Relaxed crystal structures

K2AgFeF6 (Fm-3m), relaxed in r2SCAN+U:
{"group": "Fm-3m", "cell": {"a": 8.577}, "sites": [["K", "8c", 0.25, 0.25, 0.25], ["Ag", "4a", 0, 0, 0], ["Fe", "4b", 0.5, 0.5, 0.5], ["F", "24e", 0.2745, 0, 0]]}

KFeF3 (Ibam), relaxed in r2SCAN+U:
{"group": "Ibam", "cell": {"a": 5.775, "b": 5.781, "c": 8.372}, "sites": [["K", "4a", 0, 0, 0.25], ["Fe", "4d", 0.5, 0, 0], ["F", "4b", 0.5, 0, 0.25], ["F", "8j", 0.2367, 0.2225, 0]]}

Li3FeF6 (R3), relaxed in HSE06:
{"group": "R3", "cell": {"a": 5.024, "c": 13.752}, "sites": [["Li", "3a", 0, 0, 0.296], ["Li", "3a", 0, 0, 0.7916], ["Li", "3a", 0, 0, 0.5068], ["Fe", "3a", 0, 0, -0.0031], ["F", "9b", 0.0241, 0.3399, 0.0677], ["F", "9b", 0.3029, 0.3001, 0.9065]]}

Li3FeF6 (C2), relaxed in r2SCAN+U:
{"group": "C2", "cell": {"a": 4.863, "b": 9.025, "c": 4.846, "beta": 105.99}, "sites": [["Fe", "2a", 0, 0, 0], ["Li", "2a", 0, 0.6844, 0], ["Li", "2b", 0, 0.1987, 0.5], ["Li", "2b", 0, 0.5055, 0.5], ["F", "4c", 0.7534, 0.0344, 0.2453], ["F", "4c", 0.243, 0.1484, 0.2452], ["F", "4c", 0.2359, 0.8493, 0.237]]}

Li3FeF6 (R-3), relaxed in HSE06:
{"group": "R-3", "cell": {"a": 5.035, "c": 13.887}, "sites": [["Li", "3a", 0, 0, 0], ["Li", "6c", 0, 0, 0.293], ["Fe", "3b", 0, 0, 0.5], ["F", "18f", 0.0117, 0.3085, 0.5863]]}
